Relaxed crystal structures

BaSn2O5 (Cmce), relaxed in HSE06:
{"group": "Cmce", "cell": {"a": 5.926, "b": 10.635, "c": 14.762}, "sites": [["Ba", "8f", 0, 0.1648, 0.0818], ["Sn", "8f", 0, 0.0044, 0.6381], ["Sn", "8f", 0, 0.1727, 0.8263], ["O", "8e", 0.25, 0.2551, 0.25], ["O", "8f", 0, -0.0004, 0.7688], ["O", "8f", 0, 0.1684, 0.4085], ["O", "16g", 0.2424, 0.0961, 0.9152]]}

SrGe2O5 (Cmce), relaxed in HSE06:
{"group": "Cmce", "cell": {"a": 5.455, "b": 9.73, "c": 13.829}, "sites": [["Sr", "8f", 0, 0.1607, 0.0847], ["Ge", "8f", 0, 0.0072, 0.6375], ["Ge", "8f", 0, 0.1751, 0.8213], ["O", "8e", 0.25, 0.2496, 0.25], ["O", "8f", 0, 0.0069, 0.7624], ["O", "8f", 0, 0.1649, 0.4043], ["O", "16g", 0.2422, 0.0952, 0.9116]]}

RaGe2O5 (Cmce), relaxed in HSE06:
{"group": "Cmce", "cell": {"a": 5.575, "b": 9.946, "c": 14.829}, "sites": [["Ra", "8f", 0, 0.1622, 0.08], ["Ge", "8f", 0, 0.0052, 0.6451], ["Ge", "8f", 0, 0.1727, 0.8152], ["O", "8e", 0.25, 0.2551, 0.25], ["O", "8f", 0, 0.0074, 0.7614], ["O", "8f", 0, 0.1659, 0.3929], ["O", "16g", 0.2453, 0.0902, 0.9011]]}

BaSi2O5 (Cmce), relaxed in HSE06:
{"group": "Cmce", "cell": {"a": 5.316, "b": 9.427, "c": 14.276}, "sites": [["Ba", "8f", 0, 0.1602, 0.0797], ["Si", "8f", 0, 0.0075, 0.6451], ["Si", "8f", 0, 0.1765, 0.8119], ["O", "8e", 0.25, 0.2543, 0.25], ["O", "8f", 0, 0.0161, 0.757], ["O", "8f", 0, 0.1622, 0.3878], ["O", "16g", 0.2489, 0.0899, 0.898]]}

SrSi2O5 (Cmce), relaxed in HSE06:
{"group": "Cmce", "cell": {"a": 5.231, "b": 9.286, "c": 13.532}, "sites": [["Sr", "8f", 0, 0.158, 0.0851], ["Si", "8f", 0, 0.0096, 0.639], ["Si", "8f", 0, 0.1775, 0.8171], ["O", "8e", 0.25, 0.2508, 0.25], ["O", "8f", 0, 0.0158, 0.7572], ["O", "8f", 0, 0.1608, 0.3965], ["O", "16g", 0.2454, 0.0939, 0.9056]]}
